Relaxed structures: Cu2SnS2Te

In Cu2SnS2Te, every Sn atom was replaced by Ti or Pb. Each began in the structure of Cu2SnS2Te, and the atoms and the lattice relaxed within its symmetry.

Cu2SnS2Te (Imm2), relaxed in PBEsol (VASP):
{"group": "Imm2", "cell": {"a": 3.99, "b": 11.811, "c": 5.602}, "sites": [["Cu", "4d", 0, 0.3124, 0.0009], ["S", "4d", 0, 0.1823, 0.2995], ["Sn", "2a", 0, 0, 0.0905], ["Te", "2b", 0, 0.5, 0.2436]]}

Cu2SnS2Te (Imm2), relaxed in r2SCAN (GPAW):
{"group": "Imm2", "cell": {"a": 4.04, "b": 11.894, "c": 5.657}, "sites": [["Cu", "4d", 0, 0.3132, 0.0019], ["S", "4d", 0, 0.1792, 0.2967], ["Sn", "2a", 0, 0, 0.0878], ["Te", "2b", 0, 0.5, 0.2497]]}

Cu2SnS2Te (Imm2), relaxed in WC (SIESTA):
{"group": "Imm2", "cell": {"a": 4.026, "b": 11.922, "c": 5.601}, "sites": [["Cu", "4d", 0, 0.3099, 0.9983], ["S", "4d", 0, 0.183, 0.3015], ["Sn", "2a", 0, 0, 0.092], ["Te", "2b", 0, 0.5, 0.2431]]}

Cu2TiS2Te (Imm2), relaxed in r2SCAN (GPAW):
{"group": "Imm2", "cell": {"a": 3.913, "b": 11.458, "c": 5.651}, "sites": [["Cu", "4d", 0, 0.3139, 0.9971], ["S", "4d", 0, 0.1728, 0.2874], ["Te", "2b", 0, 0.5, 0.2738], ["Ti", "2a", 0, 0, 0.0918]]}

Cu2TiS2Te (Imm2), relaxed in WC (SIESTA):
{"group": "Imm2", "cell": {"a": 3.899, "b": 11.313, "c": 5.619}, "sites": [["Cu", "4d", 0, 0.3091, 0.993], ["S", "4d", 0, 0.1738, 0.2917], ["Te", "2b", 0, 0.5, 0.2724], ["Ti", "2a", 0, 0, 0.0928]]}

Cu2PbS2Te (Imm2), relaxed in WC (SIESTA):
{"group": "Imm2", "cell": {"a": 3.973, "b": 13.028, "c": 5.408}, "sites": [["Cu", "4d", 0, 0.3093, 0.0061], ["Pb", "2a", 0, 0, 0.1086], ["S", "4d", 0, 0.1961, 0.312], ["Te", "2b", 0, 0.5, 0.1899]]}
